Relaxed structures: Pm-3m SrTiO3(110) on P4mm BaTiO3(110)

1 cell of SrTiO3(110) on 1 of BaTiO3(110), with [001] along [001]; the film is strained by +3.5% and +1.9% in the plane and −1.5% along its normal. The learned potential PET-MAD placed the film on the substrate, for up to three pairs of terminations. DFT then relaxed up to 6 Å on each side of the interface, with the rest of the substrate held and the rest of the film rigid, and the same atoms of each slab alone.

The interface (7 Ba, 42 O, 7 Sr and 14 Ti atoms), relaxed in r2SCAN+rVV10:
70
Lattice="4.0379 0 0 0 5.6231 0 0 0 51.2" pbc="T T F"
O 1.973 1.396 6.527
Ba 4.036 5.618 7.548
O 3.964 2.929 7.71
Ti 2.059 2.592 7.791
O 1.956 4.353 9.034
O 1.985 1.456 9.197
Ba 0.016 2.79 10.547
Ti 2.103 5.542 10.504
O 3.947 5.612 10.502
O 1.974 1.406 11.929
O 1.974 4.217 11.929
Ba 0.013 0 13.335
Ti 2.087 2.812 13.335
O 3.953 2.812 13.335
O 1.974 1.406 14.741
O 1.974 4.217 14.741
Ti 2.087 0 16.147
O 3.953 0 16.147
Ba 0.013 2.812 16.147
O 1.974 1.406 17.552
O 1.974 4.217 17.552
Ba 0.013 0 18.958
Ti 2.087 2.812 18.958
O 3.953 2.812 18.958
O 1.971 1.395 20.364
O 1.97 4.205 20.362
Ti 2.098 0.014 21.767
Ba 0.018 2.818 21.769
O 3.942 5.616 21.767
O 1.97 1.389 23.167
O 1.97 4.202 23.177
Ba 0.019 0.006 24.563
Ti 2.097 2.828 24.592
O 3.941 2.806 24.621
O 1.95 1.412 25.975
O 1.951 4.188 25.975
Sr 0.065 2.821 27.321
Ti 2.095 0.013 27.352
O 3.933 5.617 27.385
O 1.928 1.403 28.693
O 1.927 4.212 28.69
Ti 2.091 2.819 30.041
O 3.94 2.813 30.044
Sr 0.037 0.004 30.061
O 1.961 1.408 31.401
O 1.961 4.217 31.403
Ti 1.985 0.007 32.758
O 4.004 0.007 32.758
Sr 4.004 2.818 32.758
O 1.985 1.413 34.117
O 1.985 4.224 34.117
Sr 4.004 0.007 35.477
Ti 1.985 2.818 35.477
O 4.004 2.818 35.477
O 1.985 1.413 36.837
O 1.985 4.224 36.837
Ti 1.985 0.007 38.196
O 4.004 0.007 38.196
Sr 4.004 2.818 38.196
O 1.985 1.413 39.556
O 1.985 4.224 39.556
Ti 2.083 2.762 40.925
O 3.975 2.828 40.913
Sr 4.037 5.596 40.877
O 1.99 4.447 42.086
O 1.981 1.691 42.451
Sr 4.028 2.793 43.626
Ti 2.009 5.388 43.614
O 4.005 0.158 43.659
O 1.996 4.01 44.673

The strained slab of Pm-3m SrTiO3(110) alone (21 O, 7 Sr and 7 Ti atoms), relaxed in r2SCAN+rVV10:
35
Lattice="4.0379 0 0 0 5.6231 0 0 0 32" pbc="T T F"
O 1.986 4.106 6.827
Sr 3.991 2.873 7.823
O 4.024 0.209 7.87
Ti 1.954 5.472 7.904
O 2.001 1.777 8.967
O 1.987 4.522 9.436
Ti 1.893 2.8 10.531
O 0.008 2.874 10.545
Sr 3.978 0.012 10.605
O 1.994 1.377 11.815
O 2.004 4.193 11.992
Ti 1.985 0.007 13.267
O 4.004 0.007 13.267
Sr 4.004 2.818 13.267
O 1.985 1.413 14.627
O 1.985 4.224 14.627
Sr 4.004 0.007 15.986
Ti 1.985 2.818 15.986
O 4.004 2.818 15.986
O 1.985 1.413 17.346
O 1.985 4.224 17.346
Ti 1.985 0.007 18.706
O 4.004 0.007 18.706
Sr 4.004 2.818 18.706
O 1.985 1.413 20.065
O 1.985 4.224 20.065
Ti 2.083 2.762 21.435
O 3.975 2.828 21.422
Sr 4.037 5.596 21.387
O 1.99 4.447 22.595
O 1.981 1.691 22.961
Sr 4.028 2.793 24.135
Ti 2.009 5.388 24.124
O 4.005 0.158 24.169
O 1.996 4.01 25.183
